Relaxed crystal structures

RbIr2P2 (I4/mmm), relaxed in r2SCAN:
{"group": "I4/mmm", "cell": {"a": 3.937, "c": 13.713}, "sites": [["Rb", "2a", 0, 0, 0], ["Ir", "4d", 0, 0.5, 0.25], ["P", "4e", 0, 0, 0.3426]]}

RbCo2P2 (I4/mmm), relaxed in r2SCAN:
{"group": "I4/mmm", "cell": {"a": 3.652, "c": 13.878}, "sites": [["Rb", "2a", 0, 0, 0], ["Co", "4d", 0, 0.5, 0.25], ["P", "4e", 0, 0, 0.3357]]}

RbNi2Si2 (I4/mmm), relaxed in PBEsol:
{"group": "I4/mmm", "cell": {"a": 3.828, "c": 13.709}, "sites": [["Rb", "2a", 0, 0, 0], ["Ni", "4d", 0, 0.5, 0.25], ["Si", "4e", 0, 0, 0.3354]]}

RbPt2Be2 (I4/mmm), relaxed in r2SCAN:
{"group": "I4/mmm", "cell": {"a": 3.642, "c": 14.668}, "sites": [["Rb", "2a", 0, 0, 0], ["Be", "4d", 0, 0.5, 0.25], ["Pt", "4e", 0, 0, 0.3389]]}

RbCu2Te2 (I4/mmm), relaxed in PBEsol:
{"group": "I4/mmm", "cell": {"a": 4.071, "c": 15.597}, "sites": [["Rb", "2a", 0, 0, 0], ["Cu", "4d", 0, 0.5, 0.25], ["Te", "4e", 0, 0, 0.3527]]}

RbOs2P2 (I4/mmm), relaxed in r2SCAN:
{"group": "I4/mmm", "cell": {"a": 3.978, "c": 13.524}, "sites": [["Rb", "2a", 0, 0, 0], ["Os", "4d", 0, 0.5, 0.25], ["P", "4e", 0, 0, 0.34]]}
